Relaxed structures: Pmmn Cu3Al(001) on P63/mmc C(0001)

1 cell of Cu3Al(001) on 4 of C(0001), with [100] along [1-100]; the film is strained by +1.9% and −3.6% in the plane and +1.1% along its normal. The learned potential PET-MAD placed the film on the substrate, for up to three pairs of terminations. DFT then relaxed up to 6 Å on each side of the interface, with the rest of the substrate held and the rest of the film rigid, and the same atoms of each slab alone.

The strained slab of Pmmn Cu3Al(001) alone (6 Al and 18 Cu atoms), relaxed in r2SCAN+rVV10:
24
Lattice="0 4.2539 0 -4.912 0 0 0 0 25.6" pbc="T T F"
Cu -3.429 2.081 6.893
Cu -0.991 2.081 6.894
Al -4.665 4.208 7.453
Cu -2.209 4.208 7.537
Cu -4.668 2.082 9.079
Al -2.212 2.083 9.05
Cu -3.442 4.21 9.821
Cu -0.981 4.21 9.821
Cu -3.443 2.083 11.278
Cu -0.981 2.083 11.277
Al -4.669 4.21 12.094
Cu -2.213 4.211 12.076
Cu -4.668 2.083 13.521
Al -2.211 2.082 13.504
Cu -3.436 4.208 14.306
Cu -0.986 4.209 14.306
Cu -3.43 2.081 15.761
Cu -0.987 2.081 15.76
Al -4.668 4.209 16.509
Cu -2.21 4.207 16.492
Cu -4.66 2.079 18.037
Al -2.204 2.079 18.129
Cu -3.439 4.205 18.675
Cu -0.971 4.205 18.677

The interface (6 Al, 32 C and 18 Cu atoms), relaxed in r2SCAN+rVV10:
56
Lattice="0 4.2539 0 -4.912 0 0 0 0 38.4" pbc="T T F"
C -2.475 1.413 6.532
C -0.019 1.413 6.532
C -3.703 2.122 6.532
C -1.247 2.122 6.532
C -3.703 3.541 6.532
C -1.247 3.541 6.532
C -2.475 4.249 6.532
C -0.019 4.249 6.532
C -3.69 0.707 10.036
C -1.234 0.707 10.036
C -3.69 2.125 10.036
C -1.234 2.125 10.036
C -2.462 2.834 10.036
C -0.006 2.834 10.036
C -2.462 4.252 10.036
C -0.006 4.252 10.036
C -4.911 1.308 13.463
C -2.455 1.308 13.463
C -3.683 2.018 13.463
C -1.227 2.018 13.463
C -3.683 3.435 13.463
C -1.227 3.435 13.463
C -4.911 4.145 13.463
C -2.455 4.144 13.463
C -3.679 0.481 16.843
C -1.223 0.482 16.847
C -3.679 1.901 16.843
C -1.223 1.9 16.848
C -4.907 2.611 16.841
C -2.45 2.611 16.841
C -4.907 4.026 16.841
C -2.45 4.026 16.841
Al -3.678 1.331 20.087
Cu -1.222 1.331 20.096
Cu -4.91 3.458 20.738
Cu -2.445 3.458 20.738
Cu -2.446 1.331 22.28
Cu 0 1.331 22.279
Cu -3.679 3.459 23.003
Al -1.223 3.458 23.043
Al -3.679 1.332 24.495
Cu -1.223 1.332 24.514
Cu -4.905 3.46 25.313
Cu -2.453 3.457 25.312
Cu -4.909 1.33 26.723
Cu -2.448 1.334 26.723
Cu -3.68 3.458 27.512
Al -1.224 3.46 27.515
Al -3.677 1.33 28.965
Cu -1.221 1.33 28.988
Cu -4.904 3.456 29.725
Cu -2.45 3.456 29.726
Cu -2.448 1.329 31.249
Cu -4.897 1.329 31.251
Cu -3.675 3.456 31.897
Al -1.219 3.458 31.949

The strained slab of Pmmn Cu3Al(001) alone (6 Al and 18 Cu atoms), relaxed in r2SCAN+rVV10:
24
Lattice="0 4.2539 0 -4.912 0 0 0 0 25.6" pbc="T T F"
Al -3.679 1.331 6.851
Cu -1.223 1.331 6.892
Cu -4.91 3.458 7.527
Cu -2.446 3.458 7.526
Cu -4.911 1.332 9.064
Cu -2.449 1.332 9.065
Cu -3.68 3.459 9.79
Al -1.224 3.459 9.83
Al -3.681 1.333 11.282
Cu -1.224 1.333 11.298
Cu -4.907 3.462 12.095
Cu -2.455 3.459 12.094
Cu -4.91 1.332 13.506
Cu -2.45 1.336 13.505
Cu -3.681 3.459 14.294
Al -1.225 3.461 14.297
Al -3.679 1.332 15.747
Cu -1.223 1.332 15.771
Cu -4.906 3.457 16.508
Cu -2.452 3.458 16.509
Cu -4.899 1.33 18.034
Cu -2.449 1.331 18.032
Cu -3.676 3.457 18.68
Al -1.221 3.459 18.731
